Relaxed structures from a DFT study of Os on Cu's site at the 1/2⟨110⟩ edge dislocation in Cu (Fm-3m)

They can include metastable forms and reference structures, such as a clean host or a free molecule. Learned potentials proposed many of the starting structures, and made any amorphous part.

The defect in the dipole's cell (Cu743Os), relaxed in PBEsol with the first 506 atoms held:
744
Lattice="39.2928 0 0 0.0652 24.6673 2.1821 0 0 8.7284" pbc="T T T"
Cu 5.089 1.185 0.643
Cu 7.713 1.241 0.63
Cu 12.999 1.242 0.629
Cu 15.63 1.194 0.639
Cu 10.354 1.254 0.627
Cu 18.799 7.198 0.646
Cu 23.487 0.863 0.704
Cu 20.872 0.974 0.684
Cu 2.47 1.083 0.664
Cu 18.251 1.096 0.66
Cu 4.413 7.314 0.707
Cu 16.393 7.328 0.745
Cu 6.801 7.376 0.841
Cu 14.007 7.36 0.882
Cu 9.194 7.347 0.952
Cu 11.606 7.337 0.968
Cu 11.69 3.262 1.247
Cu 1.09 3.043 1.344
Cu 19.637 3.057 1.338
Cu 3.714 3.163 1.313
Cu 6.355 3.248 1.277
Cu 14.358 3.248 1.267
Cu 17.007 3.177 1.303
Cu 9.016 3.266 1.251
Cu 25.071 9.005 1.345
Cu 27.552 8.967 1.328
Cu 30.038 8.955 1.322
Cu 32.524 8.962 1.328
Cu 35.009 8.998 1.342
Cu 22.25 2.94 1.364
Cu 24.846 2.852 1.379
Cu 22.6 9.085 1.366
Cu 37.483 9.075 1.36
Cu 0.648 9.191 1.385
Cu 20.147 9.207 1.397
Cu 3.089 9.328 1.43
Cu 17.708 9.346 1.448
Cu 22.742 15.31 1.433
Cu 5.526 9.432 1.498
Cu 15.269 9.433 1.52
Cu 20.303 15.45 1.482
Cu 2.964 15.559 1.514
Cu 5.437 15.64 1.531
Cu 15.375 15.643 1.532
Cu 17.848 15.568 1.511
Cu 7.921 15.679 1.546
Cu 12.893 15.679 1.548
Cu 10.399 9.442 1.607
Cu 12.832 9.444 1.587
Cu 7.966 9.455 1.571
Cu 10.407 15.689 1.554
Cu 10.356 5.27 1.825
Cu 13.034 5.269 1.841
Cu 4.961 5.233 1.935
Cu 15.742 5.24 1.909
Cu 7.671 5.276 1.856
Cu 21.044 5.02 2.031
Cu 38.989 5.01 2.039
Cu 2.3 5.124 2.001
Cu 18.425 5.138 1.986
Cu 28.745 4.833 2.072
Cu 31.298 4.831 2.073
Cu 23.625 4.925 2.056
Cu 26.189 4.862 2.068
Cu 33.853 4.858 2.071
Cu 36.414 4.918 2.061
Cu 23.883 11.112 2.106
Cu 26.346 11.054 2.075
Cu 21.429 11.22 2.137
Cu 1.818 11.341 2.164
Cu 18.982 11.357 2.171
Cu 4.266 11.46 2.203
Cu 6.72 11.522 2.248
Cu 16.533 11.468 2.212
Cu 21.652 17.459 2.234
Cu 22.181 23.559 2.213
Cu 19.561 23.681 2.189
Cu 3.9 23.779 2.171
Cu 16.947 23.789 2.17
Cu 6.506 23.856 2.16
Cu 9.114 23.892 2.158
Cu 11.727 23.894 2.159
Cu 14.338 23.862 2.16
Cu 9.175 11.532 2.286
Cu 11.625 11.528 2.291
Cu 14.078 11.518 2.26
Cu 19.193 17.585 2.266
Cu 4.123 17.67 2.273
Cu 6.636 17.729 2.274
Cu 14.188 17.732 2.275
Cu 16.699 17.677 2.273
Cu 9.154 17.755 2.276
Cu 11.671 17.755 2.277
Cu 3.779 1.138 2.835
Cu 6.399 1.22 2.817
Cu 14.316 1.224 2.814
Cu 16.941 1.15 2.831
Cu 9.031 1.251 2.81
Cu 11.678 1.251 2.809
Cu 24.998 6.94 2.784
Cu 27.512 6.899 2.781
Cu 30.03 6.886 2.78
Cu 32.547 6.896 2.782
Cu 35.064 6.934 2.784
Cu 22.495 7.017 2.787
Cu 37.572 7.008 2.784
Cu 0.765 7.115 2.794
Cu 20.02 7.13 2.805
Cu 3.209 7.248 2.841
Cu 22.18 0.915 2.877
Cu 19.562 1.036 2.854
Cu 17.591 7.269 2.869
Cu 22.69 13.235 2.871
Cu 20.244 13.369 2.907
Cu 3.01 13.484 2.937
Cu 17.794 13.494 2.938
Cu 5.608 7.36 2.953
Cu 15.2 7.36 2.996
Cu 5.47 13.57 2.965
Cu 7.936 13.607 2.993
Cu 10.403 13.612 3.007
Cu 12.869 13.604 2.997
Cu 15.334 13.572 2.97
Cu 20.692 19.578 3.042
Cu 18.099 19.684 3.009
Cu 5.306 19.753 2.991
Cu 7.864 19.8 2.985
Cu 10.417 19.815 2.985
Cu 12.971 19.803 2.987
Cu 15.529 19.76 2.993
Cu 12.81 7.347 3.118
Cu 7.995 7.365 3.088
Cu 10.399 7.336 3.155
Cu 7.683 3.263 3.444
Cu 10.353 3.264 3.428
Cu 13.026 3.259 3.437
Cu 20.946 2.996 3.534
Cu 39.077 2.984 3.539
Cu 2.4 3.104 3.512
Cu 18.324 3.12 3.504
Cu 5.032 3.214 3.477
Cu 15.685 3.222 3.467
Cu 23.833 9.04 3.537
Cu 26.311 8.982 3.518
Cu 28.795 8.958 3.506
Cu 31.281 8.956 3.506
Cu 33.767 8.975 3.517
Cu 36.248 9.031 3.533
Cu 26.14 2.821 3.565
Cu 23.549 2.892 3.555
Cu 21.371 9.142 3.562
Cu 38.715 9.129 3.553
Cu 1.87 9.259 3.587
Cu 18.926 9.278 3.602
Cu 4.307 9.389 3.643
Cu 21.523 15.38 3.643
Cu 14.05 9.445 3.74
Cu 16.489 9.4 3.664
Cu 6.747 9.452 3.719
Cu 19.077 15.513 3.68
Cu 4.199 15.605 3.705
Cu 16.613 15.611 3.704
Cu 6.678 15.664 3.721
Cu 9.164 15.687 3.733
Cu 11.65 15.686 3.735
Cu 14.135 15.665 3.723
Cu 22.108 21.536 3.732
Cu 19.487 21.659 3.703
Cu 3.956 21.751 3.683
Cu 6.545 21.821 3.673
Cu 14.296 21.827 3.674
Cu 16.885 21.76 3.683
Cu 9.128 21.856 3.671
Cu 11.711 21.858 3.672
Cu 9.183 9.448 3.778
Cu 11.615 9.441 3.786
Cu 9.018 5.274 4.016
Cu 11.693 5.269 4.009
Cu 17.093 5.196 4.133
Cu 6.315 5.265 4.074
Cu 14.385 5.262 4.051
Cu 24.909 4.889 4.246
Cu 35.132 4.884 4.25
Cu 22.338 4.968 4.228
Cu 37.699 4.961 4.234
Cu 0.993 5.065 4.204
Cu 19.741 5.077 4.194
Cu 3.622 5.183 4.154
Cu 27.468 4.844 4.253
Cu 30.021 4.828 4.255
Cu 32.575 4.841 4.255
Cu 25.114 11.077 4.273
Cu 22.654 11.16 4.304
Cu 0.595 11.273 4.329
Cu 20.205 11.288 4.336
Cu 5.203 23.822 4.347
Cu 15.642 23.831 4.346
Cu 7.809 23.879 4.34
Cu 10.42 23.897 4.341
Cu 13.033 23.882 4.341
Cu 3.041 11.406 4.365
Cu 17.758 11.419 4.373
Cu 5.492 11.499 4.407
Cu 15.305 11.501 4.418
Cu 22.862 17.388 4.38
Cu 20.428 17.526 4.438
Cu 23.492 23.503 4.407
Cu 20.87 23.62 4.383
Cu 2.595 23.727 4.363
Cu 18.253 23.739 4.361
Cu 7.948 11.531 4.452
Cu 10.4 11.53 4.475
Cu 12.851 11.526 4.461
Cu 17.949 17.636 4.453
Cu 5.379 17.704 4.455
Cu 7.895 17.745 4.457
Cu 12.93 17.747 4.459
Cu 15.445 17.709 4.456
Cu 10.413 17.758 4.459
Cu 20.872 0.974 5.048
Cu 2.47 1.083 5.029
Cu 18.251 1.096 5.024
Cu 5.089 1.185 5.007
Cu 7.713 1.241 4.994
Cu 12.999 1.242 4.993
Cu 15.63 1.194 5.003
Cu 10.354 1.254 4.991
Cu 26.254 6.915 4.964
Cu 28.771 6.889 4.962
Cu 31.288 6.888 4.963
Cu 33.806 6.911 4.966
Cu 23.744 6.974 4.967
Cu 36.32 6.966 4.966
Cu 21.253 7.069 4.975
Cu 38.819 7.058 4.969
Cu 1.993 7.179 4.992
Cu 18.799 7.198 5.011
Cu 23.916 13.183 5.031
Cu 23.487 0.863 5.068
Cu 4.413 7.314 5.071
Cu 16.393 7.328 5.109
Cu 21.467 13.3 5.072
Cu 1.784 13.423 5.105
Cu 19.02 13.436 5.105
Cu 4.239 13.533 5.133
Cu 16.565 13.54 5.136
Cu 6.801 7.376 5.206
Cu 14.007 7.36 5.246
Cu 6.703 13.594 5.162
Cu 9.17 13.612 5.185
Cu 11.636 13.61 5.187
Cu 14.101 13.593 5.167
Cu 22.005 19.517 5.248
Cu 19.391 19.634 5.205
Cu 4.023 19.717 5.18
Cu 16.812 19.727 5.182
Cu 6.586 19.781 5.169
Cu 9.141 19.811 5.166
Cu 11.694 19.812 5.167
Cu 14.249 19.785 5.171
Cu 9.194 7.347 5.316
Cu 11.606 7.337 5.332
Cu 6.355 3.248 5.641
Cu 14.358 3.248 5.632
Cu 9.016 3.266 5.615
Cu 11.69 3.262 5.612
Cu 22.25 2.94 5.728
Cu 24.846 2.852 5.743
Cu 1.09 3.043 5.708
Cu 19.637 3.057 5.702
Cu 3.714 3.163 5.677
Cu 17.007 3.177 5.668
Cu 25.071 9.005 5.709
Cu 27.552 8.967 5.693
Cu 30.038 8.955 5.686
Cu 32.524 8.962 5.692
Cu 35.009 8.998 5.707
Cu 22.6 9.085 5.73
Cu 37.483 9.075 5.724
Cu 0.648 9.191 5.75
Cu 20.147 9.207 5.761
Cu 3.089 9.328 5.794
Cu 17.708 9.346 5.812
Cu 22.742 15.31 5.798
Cu 20.303 15.45 5.846
Cu 5.526 9.432 5.862
Cu 15.269 9.433 5.884
Cu 7.966 9.455 5.936
Cu 2.964 15.559 5.878
Cu 5.437 15.64 5.896
Cu 15.375 15.643 5.896
Cu 17.848 15.568 5.875
Cu 7.921 15.679 5.91
Cu 10.407 15.689 5.918
Cu 12.893 15.679 5.912
Cu 20.795 21.598 5.898
Cu 18.184 21.713 5.874
Cu 5.251 21.791 5.859
Cu 7.837 21.843 5.854
Cu 13.003 21.847 5.855
Cu 15.589 21.798 5.86
Cu 10.42 21.861 5.854
Cu 10.399 9.442 5.971
Cu 12.832 9.444 5.951
Cu 7.671 5.276 6.22
Cu 10.356 5.27 6.189
Cu 13.034 5.268 6.205
Cu 18.425 5.138 6.35
Cu 4.961 5.233 6.299
Cu 15.742 5.24 6.273
Cu 28.745 4.833 6.436
Cu 31.298 4.831 6.437
Cu 23.625 4.925 6.421
Cu 26.189 4.862 6.432
Cu 33.853 4.858 6.435
Cu 36.414 4.918 6.425
Cu 21.044 5.02 6.395
Cu 38.989 5.01 6.403
Cu 2.3 5.124 6.365
Cu 26.346 11.054 6.439
Cu 23.883 11.112 6.471
Cu 21.429 11.22 6.501
Cu 1.818 11.341 6.528
Cu 18.982 11.357 6.535
Cu 3.9 23.779 6.536
Cu 16.947 23.789 6.534
Cu 6.506 23.856 6.524
Cu 9.114 23.892 6.523
Cu 11.727 23.894 6.523
Cu 14.338 23.862 6.525
Cu 4.266 11.46 6.567
Cu 6.72 11.522 6.612
Cu 9.175 11.532 6.65
Cu 14.078 11.518 6.624
Cu 16.533 11.468 6.577
Cu 21.652 17.459 6.599
Cu 19.193 17.585 6.631
Cu 4.123 17.67 6.637
Cu 6.636 17.729 6.638
Cu 14.188 17.732 6.639
Cu 16.699 17.677 6.637
Cu 9.154 17.755 6.641
Cu 11.671 17.755 6.642
Cu 22.181 23.559 6.577
Cu 19.561 23.681 6.553
Cu 11.625 11.528 6.655
Cu 24.998 6.94 7.148
Cu 27.512 6.899 7.145
Cu 30.03 6.886 7.144
Cu 32.547 6.896 7.146
Cu 35.064 6.934 7.148
Cu 37.572 7.008 7.148
Cu 22.18 0.915 7.241
Cu 19.562 1.036 7.218
Cu 3.779 1.138 7.199
Cu 6.399 1.22 7.181
Cu 14.316 1.224 7.178
Cu 16.941 1.15 7.195
Cu 9.031 1.251 7.173
Cu 11.678 1.251 7.173
Cu 22.495 7.017 7.151
Cu 0.765 7.115 7.157
Cu 20.02 7.13 7.168
Cu 3.209 7.248 7.204
Cu 17.591 7.269 7.233
Cu 22.69 13.235 7.235
Cu 5.608 7.36 7.316
Cu 20.244 13.369 7.271
Cu 3.01 13.484 7.302
Cu 17.794 13.494 7.303
Cu 5.47 13.57 7.33
Cu 15.334 13.572 7.334
Cu 7.864 19.8 7.349
Cu 10.417 19.815 7.349
Cu 15.2 7.36 7.36
Cu 7.936 13.607 7.357
Cu 10.403 13.612 7.371
Cu 12.869 13.604 7.362
Cu 20.692 19.578 7.406
Cu 18.099 19.684 7.374
Cu 5.306 19.753 7.355
Cu 12.971 19.803 7.351
Cu 15.529 19.76 7.357
Cu 10.399 7.336 7.519
Cu 12.809 7.347 7.482
Cu 7.995 7.365 7.452
Cu 5.032 3.214 7.841
Cu 15.685 3.222 7.83
Cu 7.683 3.263 7.808
Cu 10.353 3.264 7.792
Cu 13.026 3.259 7.801
Cu 26.14 2.821 7.929
Cu 23.549 2.892 7.919
Cu 20.946 2.996 7.898
Cu 39.077 2.984 7.902
Cu 2.4 3.104 7.875
Cu 18.324 3.12 7.868
Cu 23.833 9.04 7.901
Cu 26.311 8.982 7.882
Cu 28.795 8.958 7.869
Cu 31.281 8.956 7.869
Cu 33.767 8.975 7.881
Cu 36.248 9.031 7.896
Cu 21.371 9.142 7.926
Cu 38.715 9.129 7.917
Cu 1.87 9.259 7.951
Cu 18.926 9.278 7.965
Cu 4.307 9.389 8.007
Cu 16.489 9.4 8.028
Cu 21.523 15.379 8.007
Cu 19.077 15.513 8.045
Cu 3.956 21.751 8.048
Cu 6.545 21.821 8.037
Cu 14.296 21.827 8.038
Cu 16.885 21.76 8.048
Cu 9.128 21.856 8.036
Cu 11.711 21.858 8.036
Cu 9.183 9.448 8.142
Cu 14.05 9.445 8.104
Cu 6.747 9.452 8.083
Cu 4.199 15.605 8.07
Cu 16.613 15.611 8.069
Cu 6.678 15.664 8.086
Cu 9.164 15.687 8.098
Cu 11.65 15.686 8.099
Cu 14.135 15.665 8.088
Cu 22.108 21.536 8.097
Cu 19.487 21.659 8.067
Cu 11.615 9.441 8.15
Cu 6.315 5.265 8.438
Cu 9.018 5.274 8.38
Cu 11.693 5.269 8.373
Cu 14.385 5.262 8.414
Cu 3.622 5.183 8.518
Cu 17.093 5.196 8.497
Cu 27.468 4.844 8.616
Cu 30.021 4.828 8.618
Cu 32.575 4.841 8.619
Cu 24.909 4.889 8.609
Cu 35.132 4.884 8.613
Cu 22.338 4.968 8.592
Cu 37.699 4.961 8.597
Cu 0.993 5.065 8.568
Cu 19.741 5.077 8.558
Cu 25.114 11.077 8.637
Cu 22.654 11.16 8.668
Cu 0.595 11.273 8.693
Cu 20.205 11.288 8.699
Cu 3.041 11.406 8.729
Cu 17.758 11.419 8.737
Cu 22.862 17.388 8.744
Cu 20.87 23.62 8.748
Cu 2.595 23.727 8.727
Cu 18.253 23.739 8.725
Cu 5.203 23.822 8.711
Cu 15.642 23.831 8.711
Cu 7.809 23.879 8.705
Cu 10.42 23.897 8.706
Cu 13.033 23.882 8.706
Cu 5.492 11.499 8.771
Cu 7.948 11.531 8.816
Cu 10.4 11.53 8.839
Cu 12.851 11.526 8.825
Cu 15.305 11.501 8.782
Cu 20.428 17.526 8.803
Cu 17.949 17.636 8.818
Cu 5.379 17.704 8.82
Cu 7.895 17.745 8.822
Cu 12.93 17.747 8.823
Cu 15.445 17.709 8.821
Cu 10.413 17.758 8.824
Cu 23.492 23.503 8.771
Cu 26.254 6.915 9.328
Cu 28.771 6.889 9.326
Cu 31.288 6.888 9.327
Cu 33.806 6.911 9.329
Cu 23.744 6.974 9.331
Cu 36.32 6.966 9.33
Cu 21.253 7.069 9.338
Cu 38.819 7.058 9.332
Cu 1.993 7.179 9.356
Cu 23.916 13.183 9.396
Cu 21.467 13.3 9.436
Cu 1.784 13.423 9.47
Cu 19.02 13.436 9.47
Cu 4.239 13.533 9.498
Cu 16.565 13.54 9.501
Cu 6.703 13.594 9.527
Cu 9.17 13.612 9.549
Cu 14.101 13.593 9.532
Cu 4.023 19.717 9.545
Cu 16.812 19.727 9.546
Cu 6.586 19.781 9.534
Cu 9.141 19.811 9.531
Cu 11.694 19.812 9.532
Cu 14.249 19.785 9.536
Cu 11.636 13.61 9.552
Cu 22.005 19.517 9.613
Cu 19.391 19.634 9.57
Cu 18.184 21.713 10.239
Cu 5.251 21.791 10.224
Cu 7.837 21.843 10.218
Cu 13.003 21.847 10.22
Cu 15.589 21.798 10.224
Cu 10.42 21.861 10.219
Cu 20.795 21.598 10.263
Cu 26.095 0.787 0.714
Cu 28.702 0.757 0.716
Cu 31.32 0.751 0.714
Cu 33.929 0.786 0.713
Cu 36.541 0.865 0.706
Cu 39.148 0.965 0.687
Cu 27.431 2.802 1.385
Cu 30.017 2.782 1.385
Cu 32.599 2.799 1.383
Cu 35.183 2.847 1.38
Cu 37.779 2.935 1.368
Cu 25.179 15.217 1.361
Cu 34.925 15.195 1.377
Cu 37.358 15.309 1.443
Cu 0.507 15.441 1.489
Cu 28.846 17.307 1.91
Cu 31.261 17.295 1.919
Cu 26.446 17.284 2.002
Cu 28.81 11.033 2.053
Cu 31.277 11.028 2.055
Cu 33.745 11.042 2.077
Cu 36.211 11.101 2.103
Cu 38.665 11.209 2.132
Cu 33.652 17.221 2.061
Cu 24.061 17.326 2.142
Cu 36.034 17.324 2.172
Cu 38.451 17.455 2.245
Cu 27.43 23.407 2.245
Cu 30.071 23.399 2.247
Cu 32.721 23.412 2.241
Cu 24.803 23.457 2.233
Cu 35.357 23.468 2.234
Cu 37.971 23.557 2.214
Cu 1.291 23.67 2.19
Cu 1.623 17.576 2.27
Cu 25.142 13.148 2.825
Cu 27.597 13.12 2.78
Cu 30.047 13.11 2.765
Cu 32.499 13.103 2.788
Cu 34.957 13.13 2.832
Cu 30.015 0.744 2.896
Cu 24.791 0.821 2.892
Cu 27.4 0.764 2.897
Cu 32.625 0.764 2.893
Cu 35.231 0.814 2.891
Cu 37.841 0.908 2.878
Cu 1.163 1.025 2.858
Cu 37.408 13.229 2.872
Cu 0.561 13.358 2.908
Cu 0.159 19.569 3.039
Cu 2.741 19.673 3.008
Cu 23.331 19.458 3.098
Cu 36.833 19.455 3.087
Cu 26.034 19.385 3.179
Cu 28.727 19.375 3.224
Cu 31.404 19.371 3.229
Cu 34.153 19.368 3.174
Cu 26.398 15.2 3.503
Cu 28.833 15.203 3.452
Cu 31.264 15.19 3.46
Cu 33.704 15.17 3.527
Cu 28.725 2.787 3.566
Cu 31.308 2.786 3.567
Cu 33.891 2.818 3.565
Cu 36.479 2.886 3.556
Cu 36.14 15.247 3.594
Cu 23.959 15.253 3.582
Cu 38.578 15.374 3.65
Cu 1.733 15.504 3.686
Cu 38.044 21.533 3.734
Cu 1.362 21.65 3.703
Cu 24.744 21.429 3.768
Cu 27.401 21.387 3.799
Cu 30.068 21.383 3.808
Cu 32.757 21.373 3.784
Cu 35.418 21.428 3.763
Cu 27.639 17.294 4.127
Cu 30.045 17.305 4.081
Cu 27.578 11.041 4.243
Cu 30.044 11.03 4.233
Cu 32.511 11.033 4.246
Cu 32.449 17.27 4.158
Cu 34.978 11.065 4.273
Cu 37.438 11.151 4.3
Cu 25.253 17.288 4.256
Cu 34.842 17.27 4.297
Cu 37.239 17.387 4.399
Cu 0.387 17.518 4.447
Cu 26.115 23.426 4.424
Cu 28.751 23.396 4.428
Cu 31.404 23.388 4.422
Cu 34.036 23.419 4.416
Cu 36.66 23.5 4.405
Cu 39.278 23.613 4.386
Cu 2.871 17.626 4.455
Cu 28.822 13.116 4.948
Cu 26.369 13.127 4.983
Cu 31.273 13.108 4.955
Cu 33.729 13.111 4.994
Cu 36.182 13.177 5.035
Cu 26.096 0.787 5.077
Cu 28.707 0.75 5.078
Cu 31.321 0.75 5.076
Cu 33.928 0.784 5.075
Cu 36.535 0.858 5.067
Cu 39.146 0.964 5.051
Cu 38.631 13.291 5.073
Cu 38.144 19.511 5.244
Cu 1.451 19.624 5.204
Cu 24.68 19.411 5.322
Cu 35.489 19.404 5.307
Cu 27.388 19.376 5.393
Cu 30.069 19.371 5.408
Cu 32.771 19.364 5.368
Cu 30.044 15.197 5.63
Cu 27.433 2.8 5.748
Cu 30.016 2.782 5.748
Cu 32.599 2.799 5.747
Cu 35.184 2.847 5.744
Cu 37.777 2.932 5.73
Cu 25.179 15.216 5.725
Cu 27.614 15.198 5.654
Cu 32.481 15.182 5.668
Cu 34.922 15.203 5.744
Cu 37.359 15.307 5.808
Cu 0.506 15.441 5.853
Cu 34.085 21.394 5.95
Cu 23.424 21.477 5.933
Cu 36.725 21.473 5.929
Cu 0.058 21.592 5.899
Cu 2.661 21.704 5.876
Cu 26.07 21.4 5.968
Cu 28.739 21.38 5.988
Cu 31.419 21.373 5.974
Cu 28.838 17.305 6.273
Cu 31.245 17.285 6.277
Cu 28.809 11.032 6.416
Cu 31.277 11.027 6.419
Cu 33.746 11.041 6.442
Cu 26.444 17.282 6.368
Cu 33.641 17.258 6.395
Cu 36.211 11.103 6.467
Cu 38.664 11.21 6.496
Cu 24.059 17.325 6.506
Cu 36.03 17.322 6.537
Cu 38.449 17.455 6.613
Cu 1.625 17.575 6.635
Cu 27.433 23.404 6.608
Cu 30.081 23.387 6.607
Cu 32.721 23.401 6.601
Cu 24.803 23.458 6.599
Cu 35.346 23.454 6.594
Cu 37.967 23.553 6.577
Cu 1.291 23.672 6.556
Cu 27.595 13.12 7.145
Cu 30.044 13.103 7.127
Cu 37.839 0.908 7.242
Cu 1.161 1.024 7.222
Cu 25.141 13.148 7.19
Cu 32.5 13.1 7.15
Cu 34.958 13.133 7.195
Cu 37.408 13.232 7.238
Cu 30.013 0.749 7.26
Cu 24.792 0.82 7.256
Cu 27.402 0.763 7.26
Cu 32.625 0.768 7.26
Cu 35.232 0.82 7.256
Cu 0.561 13.358 7.272
Cu 0.153 19.568 7.403
Cu 2.74 19.674 7.372
Cu 26.039 19.384 7.546
Cu 34.13 19.382 7.504
Cu 23.334 19.459 7.463
Cu 36.817 19.453 7.457
Cu 28.738 19.374 7.591
Cu 31.421 19.359 7.559
Cu 28.831 15.201 7.818
Cu 31.257 15.17 7.818
Cu 28.724 2.788 7.93
Cu 31.307 2.788 7.932
Cu 33.891 2.82 7.93
Cu 36.479 2.887 7.92
Cu 26.397 15.2 7.869
Cu 33.702 15.172 7.882
Cu 23.959 15.253 7.946
Cu 36.136 15.256 7.962
Cu 38.577 15.374 8.015
Cu 1.732 15.504 8.05
Cu 24.748 21.429 8.134
Cu 35.413 21.433 8.12
Cu 38.037 21.53 8.094
Cu 1.357 21.648 8.069
Cu 27.406 21.385 8.162
Cu 30.077 21.378 8.162
Cu 32.753 21.39 8.15
Cu 30.04 17.305 8.442
Cu 32.433 17.221 8.496
Cu 27.638 17.295 8.493
Cu 27.577 11.04 8.608
Cu 30.043 11.028 8.597
Cu 32.511 11.031 8.61
Cu 34.979 11.065 8.637
Cu 25.252 17.288 8.619
Cu 37.44 11.149 8.664
Cu 34.818 17.297 8.66
Cu 39.275 23.611 8.747
Cu 37.23 17.387 8.764
Cu 0.385 17.517 8.808
Cu 2.871 17.626 8.82
Cu 26.117 23.425 8.786
Cu 28.757 23.392 8.791
Cu 31.399 23.398 8.787
Cu 34.038 23.43 8.781
Cu 36.657 23.501 8.77
Cu 26.37 13.129 9.348
Cu 28.821 13.114 9.314
Cu 31.272 13.103 9.318
Cu 33.729 13.109 9.355
Cu 36.185 13.173 9.398
Cu 38.63 13.292 9.438
Cu 38.135 19.511 9.607
Cu 1.449 19.623 9.567
Cu 24.684 19.411 9.686
Os 32.781 19.351 9.741
Cu 35.473 19.419 9.677
Cu 27.402 19.377 9.757
Cu 30.093 19.377 9.773
Cu 27.617 15.2 10.019
Cu 30.049 15.2 9.996
Cu 32.481 15.169 10.032
Cu 2.661 21.703 10.238
Cu 26.071 21.399 10.331
Cu 34.103 21.426 10.333
Cu 23.423 21.477 10.296
Cu 36.734 21.481 10.293
Cu 0.056 21.591 10.263
Cu 28.736 21.386 10.35
Cu 31.404 21.401 10.353
